Relaxed structures from a DFT study of O2 adsorbed on bare bixbyite In2O3(111)

They can include metastable forms and reference structures, such as a clean host or a free molecule. Learned potentials proposed many of the starting structures, and made any amorphous part.

A slab (In48O74, net moment 2 μB), relaxed in r2SCAN+rVV10 with the first 40 atoms held:
122
Lattice="14.3236 0 0 -7.1618 12.4046 0 0 0 25" pbc="T T F"
O -0.072 6.263 5
O 1.769 9.211 5
O -1.705 9.331 5
O 3.417 6.011 5.369
O -3.668 6.436 5.37
O 0.243 12.359 5.369
O 10.505 0.03 5.508
O 8.788 2.981 5.468
O 1.933 3.287 5.507
O 5.347 3.3 5.468
O 7.343 6.12 5.468
O 9.039 9.083 5.508
In -0.003 8.268 5.784
In 6.966 1.944 5.857
In 9.152 5.06 5.857
In 5.36 5.396 5.857
In -1.804 5.543 5.966
In 3.259 8.071 5.965
In -1.462 11.191 5.966
In 10.611 2.016 6.104
In 3.6 2.203 6.105
In 1.517 5.307 6.093
In 7.268 8.181 6.105
In -3.327 8.433 6.094
In 1.802 11.065 6.093
In 0.326 2.225 6.333
In -5.4 11.005 6.333
In 5.066 11.575 6.333
O 1.904 0.682 6.372
O 12.775 1.308 6.37
O 6.798 10.41 6.373
O 5.116 0.781 6.595
O 11.085 4.04 6.595
O 5.277 7.579 6.595
O -0.346 4.232 6.854
O 3.665 9.989 6.854
O -3.326 10.585 6.854
O 1.596 7.308 7.069
O -1.633 7.364 7.07
O 0.03 10.133 7.069
O 7.218 2.198 7.959
O 5.453 5.051 7.959
O 8.806 5.154 7.958
O 10.518 1.814 8.233
O 3.471 2.385 8.235
O 7.489 8.201 8.234
O 1.93 4.866 8.371
O -3.916 8.296 8.37
O 1.977 11.643 8.368
O 0.308 1.987 8.468
O -5.597 11.138 8.468
O 5.28 11.679 8.468
In 2.045 0.824 8.83
In 5.348 1.289 8.756
In 12.581 1.36 8.83
In 10.528 3.988 8.754
In 5.602 7.124 8.755
In 6.85 10.217 8.828
In -0.003 4.133 8.975
In 7.159 4.134 8.973
In -3.584 10.336 8.974
In 3.578 10.336 8.973
In 1.737 6.907 9.118
In -2.051 7.443 9.118
In 0.306 10.455 9.119
In 8.717 1.143 9.192
In 3.791 4.28 9.193
In 8.97 6.977 9.192
O -0.314 6.279 9.482
O 1.877 8.992 9.48
O -1.57 9.532 9.479
O -1.936 3.401 9.579
O 5.179 9.028 9.578
O -3.252 12.376 9.579
O 6.828 0.065 9.715
O 10.848 5.882 9.713
O 3.801 6.453 9.714
O 5.512 3.115 9.988
O 8.866 3.221 9.987
O 7.101 6.07 9.988
O 1.628 0.902 10.879
O 12.722 0.959 10.88
O 7.127 10.539 10.878
O 0.341 4.035 11.095
O -3.84 10.087 11.095
O 3.493 10.682 11.092
O 9.044 0.693 11.341
O 3.235 4.226 11.354
O 9.202 7.486 11.352
In -0.331 6.041 11.616
O 1.543 6.959 11.58
O -1.909 7.584 11.579
In 2.091 9.098 11.615
In -1.766 9.667 11.614
O 0.359 10.26 11.572
In 7.055 0.086 11.847
In 10.719 6.064 11.843
In 3.707 6.252 11.844
In -1.524 2.959 11.857
In 5.355 9.606 11.853
In -3.838 12.238 11.855
In 11.058 0.193 11.982
In 1.799 2.724 11.982
In 8.62 9.48 11.981
In 8.96 2.871 12.087
In 5.167 3.207 12.09
In 7.354 6.323 12.09
In 7.16 12.403 12.162
O -1.939 4.979 12.441
O 3.813 8.238 12.443
O -1.881 11.589 12.442
O 6.976 2.149 12.48
O 8.973 4.967 12.48
O 5.531 5.287 12.48
O 3.663 1.831 12.579
O 10.9 2.253 12.586
O 6.914 8.313 12.579
O 0.067 2.003 12.948
O -5.462 11.34 12.948
O 5.39 11.46 12.948
O 2.303 11.42 14.167
O 1.216 11.931 14.303

A slab (In48O74, net moment 2 μB), relaxed in r2SCAN+rVV10 with the first 40 atoms held:
122
Lattice="14.3236 0 0 -7.1618 12.4046 0 0 0 25" pbc="T T F"
O -0.072 6.263 5
O 1.769 9.211 5
O -1.705 9.331 5
O 3.417 6.011 5.369
O -3.668 6.436 5.37
O 0.243 12.359 5.369
O 10.505 0.03 5.508
O 8.788 2.981 5.468
O 1.933 3.287 5.507
O 5.347 3.3 5.468
O 7.343 6.12 5.468
O 9.039 9.083 5.508
In -0.003 8.268 5.784
In 6.966 1.944 5.857
In 9.152 5.06 5.857
In 5.36 5.396 5.857
In -1.804 5.543 5.966
In 3.259 8.071 5.965
In -1.462 11.191 5.966
In 10.611 2.016 6.104
In 3.6 2.203 6.105
In 1.517 5.307 6.093
In 7.268 8.181 6.105
In -3.327 8.433 6.094
In 1.802 11.065 6.093
In 0.326 2.225 6.333
In -5.4 11.005 6.333
In 5.066 11.575 6.333
O 1.904 0.682 6.372
O 12.775 1.308 6.37
O 6.798 10.41 6.373
O 5.116 0.781 6.595
O 11.085 4.04 6.595
O 5.277 7.579 6.595
O -0.346 4.232 6.854
O 3.665 9.989 6.854
O -3.326 10.585 6.854
O 1.596 7.308 7.069
O -1.633 7.364 7.07
O 0.03 10.133 7.069
O 7.217 2.199 7.958
O 5.453 5.051 7.959
O 8.807 5.154 7.958
O 10.518 1.815 8.233
O 3.471 2.385 8.235
O 7.489 8.202 8.234
O 1.93 4.866 8.371
O -3.915 8.296 8.37
O 1.977 11.643 8.368
O 0.308 1.988 8.468
O -5.597 11.138 8.468
O 5.28 11.68 8.468
In 2.045 0.824 8.83
In 5.348 1.289 8.755
In 12.581 1.36 8.831
In 10.528 3.988 8.754
In 5.602 7.124 8.755
In 6.85 10.217 8.828
In -0.003 4.134 8.975
In 7.159 4.135 8.973
In -3.583 10.336 8.974
In 3.578 10.336 8.975
In 1.737 6.908 9.118
In -2.05 7.443 9.118
In 0.307 10.454 9.119
In 8.716 1.144 9.189
In 3.791 4.28 9.193
In 8.971 6.978 9.192
O -0.313 6.28 9.482
O 1.877 8.991 9.482
O -1.57 9.532 9.479
O -1.935 3.401 9.579
O 5.18 9.029 9.578
O -3.252 12.376 9.579
O 6.828 0.065 9.712
O 10.848 5.883 9.713
O 3.801 6.453 9.714
O 5.513 3.115 9.989
O 8.865 3.221 9.987
O 7.1 6.07 9.989
O 1.628 0.902 10.88
O 12.722 0.959 10.881
O 7.127 10.54 10.878
O 0.341 4.035 11.096
O -3.839 10.088 11.096
O 3.491 10.682 11.095
O 9.043 0.694 11.339
O 3.235 4.225 11.353
O 9.202 7.487 11.352
In -0.331 6.042 11.616
O 1.544 6.959 11.585
O -1.909 7.585 11.58
In 2.091 9.095 11.618
In -1.765 9.668 11.613
O 0.359 10.263 11.569
In 7.057 0.085 11.841
In 10.719 6.065 11.843
In 3.709 6.249 11.843
In -1.524 2.96 11.856
In 5.355 9.606 11.851
In -3.838 12.239 11.856
In 11.056 0.196 11.982
In 1.798 2.724 11.982
In 8.62 9.481 11.982
In 8.96 2.872 12.087
In 5.168 3.204 12.09
In 7.354 6.323 12.09
In 7.158 12.403 12.164
O -1.939 4.98 12.441
O 3.818 8.233 12.439
O -1.879 11.59 12.442
O 6.978 2.145 12.481
O 8.973 4.968 12.48
O 5.533 5.284 12.48
O 3.663 1.831 12.581
O 10.9 2.256 12.582
O 6.915 8.313 12.579
O 0.066 2.004 12.949
O -5.462 11.341 12.948
O 5.386 11.46 12.95
O 2.229 11.613 14.157
O 2.263 10.411 14.266

A slab (In48O74, net moment 2 μB), relaxed in r2SCAN+rVV10 with the first 40 atoms held:
122
Lattice="14.3236 0 0 -7.1618 12.4046 0 0 0 25" pbc="T T F"
O -0.072 6.263 5
O 1.769 9.211 5
O -1.705 9.331 5
O 3.417 6.011 5.369
O -3.668 6.436 5.37
O 0.243 12.359 5.369
O 10.505 0.03 5.508
O 8.788 2.981 5.468
O 1.933 3.287 5.507
O 5.347 3.3 5.468
O 7.343 6.12 5.468
O 9.039 9.083 5.508
In -0.003 8.268 5.784
In 6.966 1.944 5.857
In 9.152 5.06 5.857
In 5.36 5.396 5.857
In -1.804 5.543 5.966
In 3.259 8.071 5.965
In -1.462 11.191 5.966
In 10.611 2.016 6.104
In 3.6 2.203 6.105
In 1.517 5.307 6.093
In 7.268 8.181 6.105
In -3.327 8.433 6.094
In 1.802 11.065 6.093
In 0.326 2.225 6.333
In -5.4 11.005 6.333
In 5.066 11.575 6.333
O 1.904 0.682 6.372
O 12.775 1.308 6.37
O 6.798 10.41 6.373
O 5.116 0.781 6.595
O 11.085 4.04 6.595
O 5.277 7.579 6.595
O -0.346 4.232 6.854
O 3.665 9.989 6.854
O -3.326 10.585 6.854
O 1.596 7.308 7.069
O -1.633 7.364 7.07
O 0.03 10.133 7.069
O 7.219 2.197 7.958
O 5.454 5.051 7.959
O 8.807 5.152 7.959
O 10.517 1.814 8.234
O 3.471 2.385 8.234
O 7.489 8.201 8.235
O 1.93 4.867 8.368
O -3.915 8.296 8.371
O 1.978 11.643 8.37
O 0.309 1.987 8.468
O -5.597 11.139 8.468
O 5.281 11.679 8.468
In 2.046 0.825 8.83
In 5.349 1.289 8.754
In 12.582 1.36 8.83
In 10.528 3.987 8.755
In 5.601 7.124 8.755
In 6.85 10.217 8.829
In -0.002 4.134 8.973
In 7.16 4.133 8.973
In -3.583 10.336 8.975
In 3.578 10.336 8.974
In 1.737 6.908 9.119
In -2.051 7.442 9.119
In 0.307 10.455 9.118
In 8.717 1.143 9.192
In 3.791 4.28 9.192
In 8.97 6.977 9.193
O -0.315 6.279 9.481
O 1.876 8.994 9.479
O -1.569 9.533 9.481
O -1.936 3.401 9.578
O 5.179 9.029 9.578
O -3.251 12.376 9.579
O 6.83 0.065 9.713
O 10.847 5.882 9.714
O 3.801 6.455 9.715
O 5.516 3.112 9.987
O 8.866 3.216 9.988
O 7.101 6.069 9.989
O 1.629 0.903 10.88
O 12.723 0.959 10.879
O 7.126 10.539 10.879
O 0.34 4.034 11.092
O -3.84 10.088 11.095
O 3.491 10.682 11.095
O 3.237 4.222 11.342
O 9.042 0.688 11.353
O 9.202 7.486 11.354
In -0.331 6.04 11.615
O 1.542 6.96 11.572
O -1.909 7.584 11.58
In 2.09 9.096 11.614
In -1.767 9.667 11.616
O 0.358 10.261 11.58
In 7.052 0.085 11.843
In 10.72 6.064 11.844
In 3.707 6.248 11.847
In -1.523 2.96 11.854
In 5.354 9.605 11.855
In -3.84 12.241 11.857
In 11.06 0.195 11.982
In 1.798 2.727 11.981
In 8.619 9.48 11.982
In 8.958 2.871 12.09
In 5.165 3.205 12.087
In 7.353 6.322 12.09
In 7.159 12.403 12.163
O -1.937 4.979 12.444
O 3.813 8.236 12.442
O -1.883 11.59 12.441
O 6.975 2.146 12.48
O 8.973 4.967 12.48
O 5.532 5.284 12.48
O 3.66 1.834 12.586
O 10.901 2.256 12.579
O 6.914 8.312 12.579
O 0.066 2.003 12.948
O -5.463 11.341 12.948
O 5.387 11.46 12.948
O 1.574 4.706 14.167
O 2.56 5.392 14.303

A slab (In48O74, net moment 2 μB), relaxed in r2SCAN+rVV10 with the first 40 atoms held:
122
Lattice="14.3236 0 0 -7.1618 12.4046 0 0 0 25" pbc="T T F"
O -0.072 6.263 5
O 1.769 9.211 5
O -1.705 9.331 5
O 3.417 6.011 5.369
O -3.668 6.436 5.37
O 0.243 12.359 5.369
O 10.505 0.03 5.508
O 8.788 2.981 5.468
O 1.933 3.287 5.507
O 5.347 3.3 5.468
O 7.343 6.12 5.468
O 9.039 9.083 5.508
In -0.003 8.268 5.784
In 6.966 1.944 5.857
In 9.152 5.06 5.857
In 5.36 5.396 5.857
In -1.804 5.543 5.966
In 3.259 8.071 5.965
In -1.462 11.191 5.966
In 10.611 2.016 6.104
In 3.6 2.203 6.105
In 1.517 5.307 6.093
In 7.268 8.181 6.105
In -3.327 8.433 6.094
In 1.802 11.065 6.093
In 0.326 2.225 6.333
In -5.4 11.005 6.333
In 5.066 11.575 6.333
O 1.904 0.682 6.372
O 12.775 1.308 6.37
O 6.798 10.41 6.373
O 5.116 0.781 6.595
O 11.085 4.04 6.595
O 5.277 7.579 6.595
O -0.346 4.232 6.854
O 3.665 9.989 6.854
O -3.326 10.585 6.854
O 1.596 7.308 7.069
O -1.633 7.364 7.07
O 0.03 10.133 7.069
O 7.219 2.197 7.958
O 5.454 5.051 7.959
O 8.807 5.152 7.959
O 10.517 1.814 8.234
O 3.471 2.385 8.234
O 7.489 8.201 8.235
O 1.93 4.867 8.368
O -3.915 8.296 8.371
O 1.978 11.643 8.37
O 0.309 1.987 8.468
O -5.597 11.139 8.468
O 5.28 11.679 8.468
In 2.046 0.825 8.83
In 5.349 1.289 8.754
In 12.582 1.36 8.829
In 10.528 3.987 8.755
In 5.601 7.124 8.755
In 6.85 10.217 8.829
In -0.002 4.134 8.973
In 7.16 4.133 8.973
In -3.583 10.336 8.975
In 3.578 10.336 8.974
In 1.737 6.908 9.119
In -2.051 7.443 9.119
In 0.306 10.455 9.118
In 8.717 1.143 9.192
In 3.791 4.28 9.192
In 8.97 6.977 9.193
O -0.315 6.279 9.481
O 1.875 8.994 9.479
O -1.569 9.533 9.481
O -1.936 3.401 9.578
O 5.179 9.029 9.578
O -3.251 12.376 9.579
O 6.83 0.065 9.713
O 10.847 5.882 9.714
O 3.801 6.455 9.715
O 5.516 3.112 9.987
O 8.865 3.216 9.988
O 7.101 6.069 9.988
O 1.629 0.904 10.88
O 12.723 0.959 10.878
O 7.126 10.539 10.879
O 0.34 4.035 11.092
O -3.84 10.088 11.095
O 3.491 10.682 11.094
O 3.238 4.222 11.341
O 9.042 0.688 11.353
O 9.202 7.486 11.354
In -0.331 6.041 11.615
O 1.542 6.96 11.573
O -1.909 7.584 11.58
In 2.09 9.096 11.614
In -1.767 9.667 11.616
O 0.358 10.262 11.579
In 7.052 0.085 11.843
In 10.72 6.064 11.844
In 3.707 6.248 11.846
In -1.523 2.96 11.853
In 5.354 9.605 11.855
In -3.84 12.241 11.857
In 11.06 0.195 11.982
In 1.798 2.727 11.981
In 8.619 9.48 11.982
In 8.958 2.871 12.089
In 5.166 3.205 12.087
In 7.353 6.322 12.089
In 7.159 12.403 12.162
O -1.937 4.979 12.443
O 3.813 8.236 12.441
O -1.883 11.59 12.441
O 6.975 2.146 12.48
O 8.973 4.967 12.48
O 5.532 5.284 12.48
O 3.66 1.834 12.586
O 10.901 2.256 12.579
O 6.914 8.312 12.579
O 0.065 2.003 12.948
O -5.463 11.341 12.948
O 5.387 11.46 12.948
O 1.581 4.688 14.168
O 2.563 5.379 14.303

A slab (In48O74, net moment 2 μB), relaxed in r2SCAN+rVV10 with the first 40 atoms held:
122
Lattice="14.3236 0 0 -7.1618 12.4046 0 0 0 25" pbc="T T F"
O -0.07 6.26 5
O 1.77 9.21 5
O -1.7 9.33 5
O 3.42 6.01 5.37
O -3.67 6.44 5.37
O 0.24 12.36 5.37
O 10.5 0.03 5.51
O 8.79 2.98 5.47
O 1.93 3.29 5.51
O 5.35 3.3 5.47
O 7.34 6.12 5.47
O 9.04 9.08 5.51
In 0 8.27 5.78
In 6.97 1.94 5.86
In 9.15 5.06 5.86
In 5.36 5.4 5.86
In -1.8 5.54 5.97
In 3.26 8.07 5.96
In -1.46 11.19 5.97
In 10.61 2.02 6.1
In 3.6 2.2 6.1
In 1.52 5.31 6.09
In 7.27 8.18 6.1
In -3.33 8.43 6.09
In 1.8 11.06 6.09
In 0.33 2.22 6.33
In -5.4 11 6.33
In 5.07 11.58 6.33
O 1.9 0.68 6.37
O 12.78 1.31 6.37
O 6.8 10.41 6.37
O 5.12 0.78 6.6
O 11.08 4.04 6.6
O 5.28 7.58 6.6
O -0.35 4.23 6.85
O 3.66 9.99 6.85
O -3.33 10.58 6.85
O 1.6 7.31 7.07
O -1.63 7.36 7.07
O 0.03 10.13 7.07
O 7.22 2.198 7.96
O 5.454 5.05 7.96
O 8.803 5.151 7.959
O 10.518 1.812 8.232
O 3.471 2.384 8.231
O 7.491 8.202 8.232
O 1.931 4.865 8.366
O -3.914 8.295 8.369
O 1.976 11.642 8.37
O 0.31 1.987 8.466
O -5.597 11.138 8.466
O 5.282 11.679 8.465
In 2.045 0.823 8.829
In 5.348 1.29 8.755
In 12.582 1.36 8.829
In 10.526 3.985 8.756
In 5.604 7.124 8.756
In 6.851 10.216 8.828
In -0.003 4.133 8.97
In 7.159 4.133 8.974
In -3.584 10.335 8.973
In 3.578 10.335 8.971
In 1.738 6.906 9.118
In -2.05 7.442 9.119
In 0.307 10.455 9.12
In 8.718 1.142 9.192
In 3.79 4.279 9.19
In 8.97 6.977 9.191
O -0.313 6.276 9.476
O 1.878 8.992 9.479
O -1.57 9.537 9.477
O -1.935 3.401 9.579
O 5.179 9.029 9.577
O -3.252 12.375 9.577
O 6.829 0.067 9.713
O 10.844 5.879 9.711
O 3.804 6.452 9.712
O 5.511 3.114 9.988
O 8.865 3.215 9.989
O 7.101 6.069 9.989
O 1.628 0.902 10.878
O 12.724 0.959 10.878
O 7.126 10.539 10.878
O 0.342 4.035 11.092
O -3.841 10.087 11.094
O 3.492 10.682 11.093
O 9.042 0.688 11.354
O 3.235 4.225 11.352
O 9.202 7.486 11.353
In -0.329 6.041 11.61
O 1.547 6.955 11.563
O -1.913 7.581 11.553
In 2.09 9.096 11.613
In -1.769 9.666 11.613
O 0.359 10.262 11.57
In 7.051 0.086 11.841
In 10.72 6.062 11.838
In 3.71 6.251 11.84
In -1.521 2.961 11.854
In 5.354 9.606 11.853
In -3.84 12.238 11.854
In 11.06 0.196 11.98
In 1.799 2.724 11.981
In 8.618 9.48 11.981
In 8.959 2.87 12.09
In 5.166 3.206 12.089
In 7.354 6.323 12.09
In 7.159 12.403 12.162
O -1.935 4.983 12.444
O 3.812 8.236 12.442
O -1.883 11.589 12.44
O 6.975 2.147 12.48
O 8.973 4.967 12.479
O 5.532 5.286 12.479
O 3.662 1.831 12.579
O 10.903 2.257 12.578
O 6.912 8.313 12.578
O 0.067 2.004 12.947
O -5.463 11.34 12.948
O 5.388 11.46 12.947
O 0.065 8.111 14.207
O -0.879 8.858 14.294
